Relaxed structures: amorphous SiO2/HfO2 with an oxide layer of 75% Sr and 25% Be

Each slab has the added oxide between SiO2 below and HfO2 above. Learned potentials melted, quenched and relaxed it. DFT then relaxed only its middle, for up to 12 steps.

A slab (Be2Hf24O104Si24Sr6), relaxed in r2SCAN:
160
Lattice="10.5 0 0 0 10.5 0 0 0 29" pbc="T T F"
O 2.996 5.014 5.223
O 5.366 3.873 5.624
O 5.246 6.572 5.564
Si 4.455 5.193 5.926
O 0.257 4.085 6.188
O 7.318 8.254 6.159
Si 1.819 4.564 6.291
O 7.016 1.911 6.363
O 10.146 8.079 6.513
Si 5.887 7.631 6.649
O 3.101 0.407 6.745
O 2.465 3.141 6.812
Si 5.922 2.995 6.884
O 4.772 8.794 6.902
O 1.563 6.036 6.954
Si 8.675 8.676 6.997
O 8.685 10.321 7.045
O 2.119 8.527 7.331
Si 8.118 1.306 7.397
Si 0.922 7.451 7.393
Si 3.167 1.871 7.492
O 9.255 2.443 7.508
Si 3.418 9.474 7.478
O 4.739 2.2 7.641
Si 10.026 3.853 7.641
O 4.248 5.209 7.584
O 6.521 4.073 7.975
O 9.201 5.213 8.042
O 6.17 6.789 8.022
O 8.483 7.932 8.422
Si 5.619 5.339 8.495
O 7.323 1.287 8.812
O 0.644 3.569 8.795
O 2.486 1.594 8.948
Si 9.276 6.598 8.941
O 0.328 7.123 8.887
O 3.622 9.763 9.08
Si 1.751 2.829 9.72
O 5.065 5.415 10.015
Be 3.382 5.162 10.214
O 2.922 3.746 10.283
O 9.363 0.627 10.382
Si 7.746 0.885 10.353
O 9.035 6.402 10.521
Si 2.931 9.931 10.546
O 2.404 6.174 10.601
O 1.341 10.318 10.742
O 6.982 10.039 10.881
O 0.9 2.305 11.001
O 3.892 0.527 11.239
Si 0.202 0.839 11.273
O 7.408 2.183 11.259
O 7.22 4.771 11.287
O 6.323 7.381 11.263
Si 5.983 5.81 11.403
O 3.03 8.546 11.364
Si 2.065 7.284 11.706
O 0.496 7.679 11.74
Si 7.008 8.746 11.889
Si 9.507 7.069 11.987
Si 7.723 3.479 12.18
O 8.544 8.394 12.195
O 4.95 5.414 12.537
O 9.303 3.342 12.607
Sr 1.703 4.212 12.721
Si 4.205 0.888 12.772
O 10.287 0.902 12.854
O 2.415 6.601 13.127
O 5.645 1.423 13.181
O 3.31 2.202 13.218
O 9.401 6.091 13.233
O 6.226 9.102 13.272
O 6.886 3.707 13.551
Be 3.924 6.143 13.569
O 3.777 10.061 13.684
Si 9.939 2.281 13.762
Hf 4.887 3.37 13.975
Si 4.903 8.944 14.28
O 0.786 2.82 14.409
O 3.576 4.795 14.432
O 4.455 7.42 14.376
O 8.866 2.206 14.92
Sr 8.23 5.022 15.14
Sr 7.05 0.752 15.292
Sr 2.591 1.166 15.458
O 4.993 2.557 15.685
O 5.26 9.602 15.699
Sr 2.478 6.448 15.856
O 1.121 0.529 17.228
Sr 10.275 2.645 17.167
O 1.171 4.893 17.26
O 8.882 0.508 17.396
O 6.343 4.499 17.375
O 8.99 4.789 17.373
O 1.066 7.875 17.425
O 3.755 0.926 17.548
O 6.249 0.914 17.53
O 3.766 7.753 17.518
O 3.818 4.508 17.579
O 6.274 7.815 17.562
O 9.065 7.886 17.568
Hf 5.068 2.711 17.82
Hf 5.125 9.609 17.828
Hf 10.321 9.6 17.925
Hf 5.171 6.128 18.043
Hf 10.357 6.236 18.031
Hf 2.366 0.921 19.029
Hf 7.723 0.934 19.03
O 1.38 2.668 18.957
Hf 2.383 4.403 19.023
Hf 7.761 4.368 19.021
Hf 2.449 7.924 19.1
Hf 7.675 7.906 19.081
O 6.533 2.715 19.206
O 6.568 9.647 19.263
O 9.007 2.657 19.408
O 6.585 6.103 19.426
O 1.269 9.639 19.366
O 3.834 2.674 19.492
O 1.297 6.192 19.453
O 3.828 9.601 19.451
O 9.07 6.141 19.577
O 3.835 6.181 19.564
O 9.083 9.642 19.555
O 2.663 0.915 21.193
O 7.914 0.915 21.182
O 2.664 4.394 21.191
O 7.915 4.392 21.183
O 2.676 7.903 21.188
O 7.927 7.903 21.178
O 5.192 0.905 21.387
O 10.444 0.906 21.388
O 5.193 4.399 21.387
O 10.444 4.399 21.389
O 5.203 7.903 21.375
O 10.455 7.902 21.379
Hf 4.076 2.653 21.678
Hf 9.327 2.651 21.672
Hf 4.088 6.152 21.669
Hf 9.34 6.15 21.665
Hf 4.087 9.653 21.671
Hf 9.34 9.652 21.663
Hf 1.418 0.903 22.779
Hf 6.671 0.904 22.771
Hf 1.419 4.398 22.778
Hf 6.671 4.399 22.771
Hf 1.425 7.901 22.772
Hf 6.677 7.902 22.763
O 2.722 6.151 23.142
O 7.972 6.151 23.134
O 2.721 9.654 23.143
O 7.972 9.655 23.132
O 0.27 2.651 23.201
O 2.714 2.654 23.16
O 5.522 2.653 23.2
O 7.964 2.653 23.151
O 0.281 6.155 23.196
O 5.532 6.156 23.192
O 0.28 9.649 23.195
O 5.533 9.65 23.193

A slab (Be2Hf24O104Si24Sr6), relaxed in r2SCAN:
160
Lattice="10.5 0 0 0 10.5 0 0 0 29" pbc="T T F"
O 10.183 8.895 5.269
O 0.717 1.18 5.492
O 9.416 6.224 5.54
O 10.373 3.712 5.617
O 7.665 4.291 5.889
O 4.187 0.811 5.986
O 5.076 3.48 6.032
Si 9.2 7.764 6.035
Si 0.645 10.102 5.964
O 7.568 8.087 6.088
O 2.205 9.547 6.119
O 2.51 2.918 6.168
Si 9.216 4.729 6.193
Si 0.905 2.618 6.294
O 4.89 8.663 6.441
Si 3.995 2.358 6.56
Si 6.223 4.49 6.637
O 5.842 6.102 6.599
Si 3.746 9.859 6.66
Si 6.169 7.696 6.897
O 10.27 10.38 7.297
O 9.73 7.758 7.569
O 9.373 4.705 7.823
O 0.59 2.769 7.914
O 4.166 2.169 8.181
O 6.368 3.982 8.165
Si 9.988 9.17 8.311
O 3.679 10.112 8.28
O 6.127 0.39 8.462
O 6.428 7.874 8.521
Si 10.389 3.931 8.836
Si 4.596 0.791 8.943
O 0.977 9.071 8.931
O 8.571 9.499 8.988
Si 6.936 9.44 9.1
Si 5.443 4.154 9.458
O 0.942 4.859 9.651
O 9.556 3.031 9.901
O 4.689 5.382 9.947
O 4.348 0.797 10.542
O 5.603 2.962 10.489
O 6.487 9.537 10.655
Sr 2.221 9.238 10.774
O 4.236 8.054 11.052
Si 1.055 5.081 11.26
Si 10.031 2.783 11.427
Si 4.981 1.915 11.592
O 1.045 2.108 11.556
O 1.174 6.655 11.595
Si 5.49 8.755 11.69
O 10.284 4.324 11.961
O 2.35 4.366 11.963
O 8.906 1.897 12.139
O 9.217 7.236 12.081
O 6.468 7.536 12.258
O 6.251 1.715 12.53
O 3.69 2.315 12.45
Sr 4.475 5.922 12.476
Si 2.134 2.823 12.607
Si 0.194 7.261 12.783
O 0.737 8.811 12.939
O 4.978 9.71 12.949
Si 7.907 7.537 13.011
Si 7.671 2.179 13.184
O 8.205 9.083 13.463
O 7.894 3.644 13.724
O 3.553 7.727 13.974
O 1.615 2.728 14.08
O 2.529 10.238 14.057
O 7.852 6.439 14.164
O 0.351 6.559 14.182
Si 3.943 9.267 14.181
Si 1.019 9.645 14.346
O 10.204 0.139 14.424
O 7.881 1.118 14.416
O 5.683 4.92 14.429
Be 7.253 4.951 14.397
Si 8.603 10.176 14.591
O 4.533 9.623 15.634
Sr 9.733 2.686 15.712
Sr 2.347 6.571 15.68
Be 5.86 4.396 15.841
O 0.998 8.874 15.769
Sr 9.284 7.179 15.931
O 8.239 9.436 15.95
Sr 2.756 2.29 16.121
O 7.53 4.503 16.244
O 1.009 4.471 16.321
O 4.68 3.818 16.653
O 0.602 1.099 17.383
O 8.61 1.096 17.528
O 2.789 8.349 17.622
Hf 4.596 9.432 17.647
O 6.335 8.29 17.665
Hf 1.198 9.708 17.829
O 3.086 0.422 17.887
O 6.043 0.367 17.976
O 2.78 5.812 18.022
O 9.719 6.077 17.997
O 9.795 8.921 18.028
Hf 7.844 9.748 17.967
Hf 0.946 4.694 18.227
O 6.121 5.578 18.231
Hf 8 4.691 18.255
O 9.845 3.474 18.477
Hf 4.329 4.508 18.471
O 2.369 3.271 18.571
Hf 9.719 1.572 19.058
O 7.399 3.09 19.141
O 4.635 2.865 19.518
Hf 6.251 7.184 19.496
Hf 2.784 7.259 19.511
O 4.534 8.328 19.484
Hf 2.904 1.578 19.558
Hf 6.236 1.581 19.574
Hf 9.78 7.416 19.577
O 7.945 8.364 19.62
O 1.131 8.451 19.591
O 8.063 0.51 19.937
O 1.013 0.687 19.88
O 0.994 5.895 19.983
O 8.049 5.861 19.979
O 4.501 0.457 20.104
O 4.424 5.848 20.064
O 2.76 1.759 21.655
O 6.26 1.756 21.655
O 9.766 1.761 21.656
O 2.759 7.008 21.653
O 6.263 7.005 21.651
O 9.771 7.011 21.654
O 6.259 4.479 21.848
O 9.76 4.482 21.848
O 6.26 9.729 21.849
O 2.757 4.481 21.851
O 2.761 9.732 21.854
O 9.762 9.731 21.853
Hf 1.011 0.347 22.141
Hf 4.51 0.345 22.14
Hf 8.01 0.343 22.14
Hf 1.009 5.598 22.137
Hf 4.508 5.593 22.133
Hf 8.009 5.594 22.136
Hf 2.756 3.008 23.24
Hf 6.257 3.007 23.24
Hf 9.76 3.01 23.24
Hf 2.761 8.257 23.24
Hf 6.26 8.255 23.238
Hf 9.763 8.259 23.242
O 1.01 1.717 23.613
O 4.508 1.712 23.613
O 8.006 1.712 23.611
O 1.01 6.965 23.614
O 4.511 6.96 23.607
O 8.011 6.962 23.607
O 1.006 4.159 23.666
O 4.508 4.153 23.661
O 8.008 4.154 23.662
O 1.012 9.407 23.67
O 4.512 9.402 23.665
O 8.008 9.403 23.666

A slab (Be2Hf24O104Si24Sr6), relaxed in r2SCAN:
160
Lattice="10.5 0 0 0 10.5 0 0 0 29" pbc="T T F"
O 1.71 0.561 5.369
O 2.025 3.406 5.496
O 9.518 6.581 5.749
O 8.828 3.955 5.808
O 2.77 6.049 5.759
O 10.242 9.147 5.843
O 4.935 7.755 5.872
O 2.35 8.626 5.877
Si 1.447 2 6.09
O 10.325 1.927 6.213
Si 1.227 9.735 6.212
O 7.623 1.511 6.317
Si 3.375 7.465 6.327
O 7.717 8.217 6.423
Si 2.111 4.739 6.473
Si 9.323 7.994 6.531
Si 8.882 2.516 6.585
Si 9.522 5.212 6.591
Si 6.15 8.318 6.843
O 5.924 9.937 6.936
O 0.576 4.932 6.971
Si 6.875 0.625 7.484
O 2.175 1.933 7.547
O 3.033 4.495 7.768
O 1.116 10.161 7.802
O 8.635 5.38 7.959
O 3.365 7.484 7.952
O 9.944 7.774 8.037
O 8.842 2.826 8.182
O 5.944 7.46 8.223
O 8.086 10.448 8.329
O 5.98 1.523 8.476
Si 1.67 0.915 8.699
Si 8.258 4.146 8.934
Si 4.543 7.228 9.042
O 6.67 3.954 9.157
Si 3.373 4.363 9.314
O 0.508 1.772 9.532
Si 5.834 2.661 9.598
O 4.325 3.127 9.618
O 4.133 5.754 9.696
Si 10.014 7.937 9.654
Si 8.39 10.352 9.926
O 2.667 0.997 10.005
O 9.742 9.49 10.045
O 2.124 3.834 10.273
O 8.84 7.074 10.33
O 4.514 8.202 10.299
O 8.837 4.479 10.429
O 0.912 7.503 10.362
Si 1.654 2.244 10.618
O 7.069 9.624 10.566
O 8.572 1.197 10.829
O 6.222 2.188 11.07
Si 8.387 5.845 11.263
O 6.78 5.981 11.414
Si 4.234 8.06 11.882
Si 7.507 1.756 11.964
Si 1.261 7.511 11.988
O 2.672 8.44 12.09
O 1.43 2.189 12.187
Si 6.82 9.531 12.165
O 1.465 6.078 12.639
O 4.532 6.622 12.563
O 5.289 9.089 12.567
O 9.028 5.836 12.737
Sr 3.096 4.239 12.792
Si 5.928 5.731 12.785
O 0.191 8.436 12.805
O 6.955 0.496 12.858
O 7.903 8.611 12.862
O 8.089 2.772 13.017
O 5.431 4.25 12.963
Sr 10.196 3.78 13.329
Be 9.266 8.042 13.355
Sr 1.826 10.408 13.557
O 6.743 6.178 14.115
Be 8.388 6.062 14.279
O 4.016 2.486 14.521
O 9.083 7.422 14.748
O 1.583 4.121 14.809
Sr 6.44 3.211 14.865
O 2.448 8.425 14.931
Sr 0.856 6.53 15.244
Sr 6.87 8.386 15.175
O 8.759 4.927 15.409
O 1.552 1.055 15.675
Hf 2.667 2.797 15.764
O 4.808 9.562 15.78
Si 3.51 8.636 16.073
O 3.765 7.249 16.983
O 3.635 4.197 17.053
O 6.539 4.339 17.213
O 6.726 1.595 17.278
Hf 8.399 5.607 17.27
O 6.712 6.881 17.259
O 2.925 9.543 17.32
O 10.139 9.613 17.326
O 10.072 6.715 17.371
O 6.922 9.609 17.354
O 3.344 1.59 17.476
O 10.096 1.669 17.49
Hf 5.066 0.261 17.617
Hf 1.285 0.362 17.62
Hf 4.99 5.547 17.713
Hf 8.517 0.279 17.907
O 1.478 3.963 18.591
O 8.665 4.074 18.576
Hf 6.711 2.967 18.829
Hf 3.25 3.039 18.904
Hf 10.244 8.058 18.859
Hf 6.781 8.175 18.913
Hf 10.34 2.993 18.962
Hf 3.061 8.159 18.966
O 4.948 9.329 18.973
O 1.391 9.354 19.141
O 4.986 4.15 19.228
O 5.094 1.578 19.316
O 4.95 6.811 19.345
O 8.376 6.803 19.332
O 8.513 9.338 19.277
O 1.479 1.544 19.351
O 8.355 1.621 19.408
O 1.551 6.869 19.357
O 3.221 2.73 21.018
O 6.721 2.737 21.023
O 10.214 2.734 21.012
O 3.229 7.979 21.013
O 6.736 7.986 21.017
O 10.22 7.98 21.008
O 3.228 0.203 21.205
O 6.726 0.207 21.213
O 10.222 0.207 21.202
O 3.226 5.451 21.214
O 6.725 5.458 21.22
O 10.225 5.452 21.21
Hf 1.474 1.319 21.491
Hf 4.976 1.322 21.504
Hf 8.474 1.326 21.497
Hf 1.475 6.565 21.495
Hf 4.976 6.57 21.502
Hf 8.478 6.573 21.499
Hf 3.221 3.981 22.606
Hf 6.723 3.987 22.61
Hf 10.221 3.982 22.602
Hf 3.227 9.233 22.596
Hf 6.731 9.235 22.602
Hf 10.226 9.234 22.592
O 1.466 2.685 22.967
O 4.969 2.688 22.979
O 8.474 2.692 22.975
O 1.473 5.128 23.029
O 4.97 5.131 23.034
O 8.475 5.136 23.031
O 1.475 7.937 22.961
O 4.981 7.938 22.972
O 8.485 7.941 22.974
O 1.477 10.379 23.017
O 4.976 10.379 23.026
O 8.479 10.385 23.024

A slab (Be2Hf24O104Si24Sr6), relaxed in r2SCAN:
160
Lattice="10.5 0 0 0 10.5 0 0 0 29" pbc="T T F"
O 8.546 9.016 5.323
O 9.991 1.163 5.52
O 8.214 6.169 5.553
O 1.482 3.083 5.948
O 9.409 3.753 5.966
O 6.736 4.058 6.149
Si 7.879 7.685 6.087
Si 9.007 10.452 6.075
O 2.165 5.665 6.232
O 6.249 7.796 6.242
O 7.59 0.715 6.291
Si 10.462 2.546 6.309
Si 8.198 4.75 6.396
O 3.49 7.952 6.535
O 4.088 3.887 6.569
Si 2.477 4.132 6.716
O 5.176 10.099 6.758
Si 4.969 8.501 6.98
Si 2.273 7.023 7.13
Si 5.566 3.624 7.197
O 0.841 7.789 7.179
Si 6.334 0.602 7.31
O 9.816 9.944 7.4
O 5.664 2.043 7.51
O 8.616 7.689 7.524
O 10.492 2.224 7.892
Si 10.016 8.405 7.901
O 8.33 4.993 8.012
O 2.137 4.033 8.301
O 5.89 4.426 8.596
O 4.992 8.235 8.569
O 6.987 0.029 8.675
O 2.608 6.528 8.655
Si 7.31 4.896 9.277
Si 10.35 1.796 9.42
O 10.477 8.429 9.413
Si 2.284 5.145 9.459
O 8.752 1.632 9.63
O 2.571 9.002 9.603
O 0.826 0.504 9.651
O 7.182 6.449 9.84
Si 4.096 8.456 9.944
Si 1.089 9.447 9.998
Si 7.78 0.434 10.061
O 0.861 5.385 10.215
O 0.29 2.872 10.529
O 7.676 3.993 10.546
O 3.308 4.518 10.523
O 4.596 9.783 10.756
O 8.834 9.933 10.782
O 4.182 7.249 11.022
O 6.702 0.664 11.252
Si 0.417 4.278 11.324
Si 7.479 7.132 11.276
O 9.061 7.494 11.501
O 0.73 9.277 11.583
O 6.691 8.51 11.651
Si 9.606 8.981 11.84
Si 5.8 9.912 11.853
Si 3.161 4.117 12.128
Si 8.017 4.431 12.097
O 9.614 4.76 12.114
O 7.284 5.902 12.347
O 1.55 4.141 12.444
O 3.712 2.682 12.524
Si 4.01 7.024 12.706
Sr 2.65 0.189 12.788
O 3.792 5.399 12.891
O 7.703 3.373 13.191
O 2.784 7.96 13.179
O 5.163 10.374 13.238
O 9.482 9.171 13.424
O 5.242 7.394 13.649
Sr 5.722 2.332 13.802
Be 9.884 0.058 14.094
O 0.807 0.532 14.312
Sr 0.884 7.274 14.497
Sr 7.372 7.211 14.637
O 8.746 0.751 14.753
Sr 9.248 3.608 15.37
Sr 4.28 8.651 15.492
O 0.812 5.249 15.586
O 7.427 5.222 15.708
O 1.832 9.101 15.703
O 6.928 9.339 15.688
Be 1.054 10.412 15.696
Si 7.633 0.298 15.801
O 6.665 1.599 15.834
O 0.448 0.24 17.137
O 5.584 7.245 17.219
O 8.215 0.214 17.357
O 0.26 3.403 17.403
Hf 1.415 5.305 17.438
O 2.869 7.139 17.351
O 0.338 7.248 17.38
O 2.934 0.237 17.517
O 2.774 3.595 17.477
O 5.569 3.665 17.451
O 8.104 7.228 17.521
O 8.108 3.524 17.575
Hf 6.874 5.357 17.603
O 5.692 0.103 17.691
Hf 1.581 8.827 17.767
Hf 1.601 1.9 17.918
Hf 6.646 2.004 17.909
Hf 6.753 8.82 17.896
Hf 9.452 0.158 19.03
Hf 9.461 3.611 19.038
Hf 4.151 3.754 18.989
O 0.066 5.356 19.01
Hf 4.154 7.067 18.962
Hf 9.479 7.132 18.964
Hf 4.215 0.127 19.07
O 5.34 5.46 19.13
O 0.067 8.984 19.166
O 0.108 1.795 19.312
O 5.227 1.964 19.325
O 5.295 8.772 19.299
O 2.797 5.411 19.422
O 8.086 5.381 19.399
O 2.786 8.877 19.427
O 8.033 1.813 19.478
O 2.77 1.907 19.518
O 8.054 8.984 19.464
O 3.941 0.138 21.128
O 9.193 0.14 21.137
O 3.94 3.642 21.13
O 9.19 3.643 21.137
O 3.942 7.14 21.128
O 9.192 7.139 21.135
O 1.413 0.145 21.328
O 6.665 0.147 21.327
O 1.412 3.644 21.325
O 6.664 3.646 21.328
O 1.414 7.144 21.327
O 6.666 7.146 21.329
Hf 2.527 1.896 21.612
Hf 7.779 1.896 21.619
Hf 2.528 5.394 21.613
Hf 7.78 5.395 21.621
Hf 2.529 8.894 21.613
Hf 7.781 8.896 21.62
Hf 5.192 0.144 22.713
Hf 10.445 0.144 22.72
Hf 5.192 3.644 22.714
Hf 10.445 3.644 22.719
Hf 5.192 7.144 22.715
Hf 10.445 7.144 22.719
O 1.091 1.895 23.141
O 3.898 1.893 23.083
O 6.339 1.895 23.141
O 9.149 1.896 23.092
O 1.092 5.393 23.139
O 3.899 5.396 23.084
O 6.339 5.394 23.142
O 9.15 5.396 23.095
O 1.091 8.896 23.14
O 3.899 8.892 23.086
O 6.339 8.897 23.141
O 9.151 8.892 23.094

A slab (Be2Hf24O104Si24Sr6), relaxed in r2SCAN:
160
Lattice="10.5 0 0 0 10.5 0 0 0 29" pbc="T T F"
O 1.194 2.421 5.37
O 9.444 0.815 5.729
O 3.773 2.955 5.795
O 1.853 4.984 5.752
O 1.628 7.661 5.847
O 5.391 8.342 6.003
O 7.312 9.922 6.028
O 5.031 0.62 6.144
Si 2.246 3.444 6.087
O 3.962 6.274 6.074
O 1.341 10.381 6.148
Si 0.433 1.247 6.191
O 9.752 8.802 6.318
Si 2.404 6.354 6.442
O 6.418 5.698 6.574
Si 0.856 8.887 6.586
Si 5.823 9.786 6.617
Si 8.786 10.09 6.581
Si 4.861 2.137 6.702
O 6.269 3.005 6.714
Si 5.295 6.881 6.717
Si 6.443 4.4 7.566
O 0.125 1.775 7.695
O 2.088 3.343 7.686
O 2.34 6.485 8.071
O 1.108 8.76 8.183
O 5.719 9.681 8.246
O 8.699 10.322 8.196
O 4.353 1.982 8.253
O 5.27 7.155 8.319
O 5.158 4.375 8.562
O 7.704 4.504 8.598
Si 0.986 2.712 8.675
Si 1.553 7.498 9.085
Si 5.941 8.342 9.175
O 0.121 3.906 9.322
Si 4.797 3.031 9.378
O 7.547 8.242 9.427
Si 8.293 9.697 9.596
Si 8.919 3.951 9.655
O 1.647 1.727 9.754
O 8.644 2.345 9.848
O 0.427 6.795 10.067
O 2.74 7.894 10.13
O 7.18 0.225 10.192
O 6.076 2.634 10.318
O 3.649 3.243 10.477
O 5.261 8.825 10.572
O 9.566 9.665 10.58
Si 7.4 1.74 10.654
O 3.749 0.638 10.916
Si 2.743 1.921 10.907
O 8.45 4.64 11.017
Si 4.567 9.901 11.584
Si 0.333 6.685 11.722
Si 3.156 7.494 11.676
O 4.248 6.411 12.002
O 2 2.326 12.239
Sr 5.626 4.566 12.194
O 9.657 7.665 12.247
Si 9.47 9.286 12.165
O 7.556 1.659 12.272
O 10.46 5.281 12.443
O 1.718 7.17 12.374
O 3.517 8.959 12.382
Be 8.81 4.945 12.49
O 7.897 9.463 12.612
O 5.541 0.068 12.702
Si 7.113 0.286 13.126
O 10.354 10.025 13.231
O 7.631 5.605 13.376
O 3.891 3.644 13.713
Be 0.153 4.276 13.651
Si 2.535 2.739 13.76
O 9.157 3.875 13.923
O 2.876 1.32 14.428
O 1.238 3.527 14.364
Sr 1.993 9.545 14.388
O 7.307 0.556 14.671
Si 7.895 4.692 14.718
Sr 9.692 1.74 15.146
Sr 5.083 1.845 15.054
O 6.554 3.829 15.058
Sr 4.465 6.086 15.094
Sr 8.891 8.459 15.113
O 2.479 7.396 15.346
O 6.684 7.478 15.519
O 0.616 0.156 15.946
O 8.369 5.101 16.203
O 0.03 8.336 16.992
O 3.157 5.417 17.098
O 8.205 2.106 17.163
O 2.992 2.312 17.186
Hf 1.821 7.355 17.161
O 8.095 9.331 17.217
O 5.719 2.178 17.302
O 0.402 2.444 17.307
O 0.576 5.604 17.316
O 5.834 5.689 17.332
O 2.668 9.355 17.276
Hf 6.967 3.918 17.41
Hf 6.717 7.68 17.43
O 5.525 9.404 17.362
Hf 1.705 0.66 17.469
Hf 1.809 3.973 17.713
Hf 6.999 0.477 17.778
O 8.394 7.214 18.559
Hf 9.637 9.046 18.661
Hf 4.318 2.227 18.847
Hf 9.544 2.242 18.786
O 8.464 4.081 18.761
Hf 4.376 5.69 18.803
Hf 9.744 5.743 18.818
O 3.165 7.381 18.772
Hf 4.116 9.236 18.811
O 0.427 0.34 19.042
O 8.451 0.466 19.116
O 3.188 0.551 19.078
O 5.75 3.925 19.201
O 3.175 3.961 19.197
O 5.613 7.484 19.243
O 5.712 0.536 19.321
O 0.462 3.95 19.32
O 0.392 7.453 19.33
O 4.537 2.204 20.926
O 9.787 2.205 20.924
O 4.536 5.707 20.925
O 9.786 5.707 20.923
O 4.536 9.204 20.923
O 9.786 9.207 20.923
O 1.815 2.198 21.12
O 7.065 2.199 21.121
O 1.815 5.697 21.12
O 7.065 5.697 21.122
O 1.815 9.198 21.12
O 7.064 9.198 21.119
Hf 0.701 0.448 21.409
Hf 5.951 0.447 21.408
Hf 0.702 3.948 21.408
Hf 5.952 3.949 21.41
Hf 0.702 7.448 21.406
Hf 5.952 7.448 21.409
Hf 3.287 2.197 22.51
Hf 8.538 2.198 22.51
Hf 3.287 5.697 22.509
Hf 8.538 5.698 22.508
Hf 3.288 9.196 22.508
Hf 8.538 9.198 22.509
O 2.143 0.447 22.934
O 4.583 0.45 22.881
O 7.393 0.448 22.933
O 9.833 0.453 22.882
O 2.142 3.947 22.935
O 7.392 3.948 22.937
O 4.582 3.952 22.881
O 9.833 3.953 22.879
O 2.142 7.446 22.933
O 7.393 7.448 22.934
O 4.583 7.452 22.881
O 9.833 7.453 22.879

A slab (Be2Hf24O104Si24Sr6), relaxed in r2SCAN:
160
Lattice="10.5 0 0 0 10.5 0 0 0 29" pbc="T T F"
O 4.05 3.231 5.39
O 6.595 4.036 5.463
O 1.349 4.02 5.643
O 7.47 6.649 5.654
O 6.12 1.372 5.8
O 5.039 7.69 5.808
O 3.249 5.728 5.873
Si 5.555 2.891 5.975
O 6.96 9.418 6.01
Si 2.902 4.169 6.123
O 9.084 4.483 6.062
Si 7.578 5.099 6.227
Si 6.583 7.89 6.29
O 8.576 0.774 6.482
Si 0.034 3.964 6.627
Si 3.808 7.034 6.637
Si 7.029 0.372 6.736
O 2.605 8.134 6.747
O 0.008 2.388 7.015
O 0.534 10.145 6.979
Si 9.966 0.881 7.292
O 5.448 2.96 7.582
Si 1.488 8.949 7.633
O 2.979 3.756 7.714
O 0.316 5.029 7.819
O 6.995 5.216 7.763
O 6.71 7.757 7.914
O 4.504 6.445 8.011
O 0.514 7.755 8.189
O 6.599 0.377 8.361
Si 4.164 3.02 8.538
Si 6.077 6.374 8.481
O 2.411 9.719 8.719
O 9.461 0.794 8.821
Si 0.559 6.25 8.83
O 3.743 1.508 8.947
O 9.695 6.209 9.733
Si 2.965 0.336 9.756
Si 6.011 0.406 9.846
O 1.48 1.178 9.785
O 4.309 3.836 9.932
O 1.802 6.121 9.855
O 4.647 10.026 9.926
Si 10.434 0.988 10.117
O 6.128 6.284 10.099
O 5.885 1.91 10.482
O 10.06 2.418 10.803
O 7.118 10.304 10.9
Si 5.023 3.078 11.187
O 10.228 10.293 11.191
Si 9.377 6.517 11.269
O 2.922 0.133 11.48
Si 1.72 5.799 11.456
O 1.535 4.183 11.609
Si 6.515 5.711 11.603
O 8.977 8.041 11.572
O 8.144 5.592 11.738
Sr 4.548 8.437 11.728
O 5.918 4.228 11.862
Si 0.461 3.034 11.981
O 0.262 6.284 12.112
O 3.995 2.426 12.281
O 2.837 6.572 12.276
Si 9.669 9.302 12.33
Si 7.143 0.264 12.476
Si 2.897 1.262 12.657
O 6.009 6.773 12.682
O 7.538 1.837 12.766
O 1.405 1.963 12.794
O 9.823 3.524 13.037
O 8.422 9.984 13.146
O 5.789 10.242 13.135
O 0.158 8.935 13.523
Si 8.47 2.782 13.735
O 3.141 0.598 14.115
O 7.638 4.041 14.293
Sr 1.701 7.338 14.335
Sr 7.286 6.84 14.671
O 9.155 1.946 14.92
Sr 0.628 3.438 15.239
Be 2.21 0.279 15.339
Sr 5.346 0.348 15.382
Be 6.765 3.811 15.53
Sr 9.614 10.235 15.466
O 2.042 9.299 15.812
O 7.323 9.008 15.936
O 1.364 5.654 15.998
O 1.5 1.4 16.112
O 6.393 2.434 16.14
O 6.453 5.147 16.208
O 3.382 0.282 17.721
O 8.587 0.367 17.685
O 0.551 3.558 17.66
O 3.254 7.147 17.714
O 8.509 7.088 17.69
O 6.041 0.15 17.755
O 3.065 3.704 17.783
O 5.975 7.313 17.799
Hf 2.187 8.967 17.798
Hf 7.187 1.907 17.871
O 8.197 3.741 17.858
Hf 1.823 5.492 17.872
Hf 7.192 8.932 17.9
Hf 7.126 5.582 17.981
Hf 1.818 1.887 18.068
O 0.744 7.614 18.195
O 0.82 10.38 18.341
O 5.624 2.206 19.14
Hf 9.723 3.701 19.245
O 5.594 5.275 19.244
Hf 4.627 0.232 19.291
Hf 9.7 7.082 19.31
Hf 4.546 7.225 19.276
Hf 9.69 0.358 19.366
Hf 4.28 3.734 19.366
O 0.369 5.399 19.352
O 0.384 2.015 19.569
O 5.712 8.988 19.566
O 8.672 8.97 19.645
O 3.17 8.977 19.702
O 3.135 1.927 19.788
O 8.352 1.949 19.766
O 3.117 5.501 19.786
O 8.376 5.482 19.787
O 4.306 0.222 21.437
O 9.555 0.223 21.43
O 4.304 3.718 21.438
O 9.553 3.72 21.433
O 4.301 7.216 21.431
O 9.551 7.218 21.426
O 1.776 0.221 21.631
O 7.023 0.217 21.628
O 1.773 3.719 21.632
O 7.023 3.716 21.63
O 1.77 7.219 21.621
O 7.021 7.218 21.62
Hf 2.89 1.971 21.922
Hf 8.139 1.968 21.915
Hf 2.887 5.471 21.916
Hf 8.137 5.468 21.909
Hf 2.887 8.968 21.913
Hf 8.137 8.968 21.907
Hf 0.301 0.218 23.018
Hf 5.552 0.215 23.022
Hf 0.298 3.719 23.021
Hf 5.551 3.717 23.023
Hf 0.298 7.218 23.013
Hf 5.55 7.216 23.016
O 1.444 1.969 23.445
O 4.253 1.971 23.401
O 6.696 1.965 23.442
O 9.502 1.971 23.393
O 1.443 5.471 23.439
O 4.252 5.471 23.393
O 6.695 5.469 23.437
O 9.5 5.474 23.389
O 1.445 8.966 23.438
O 4.253 8.967 23.388
O 6.697 8.964 23.438
O 9.502 8.969 23.383
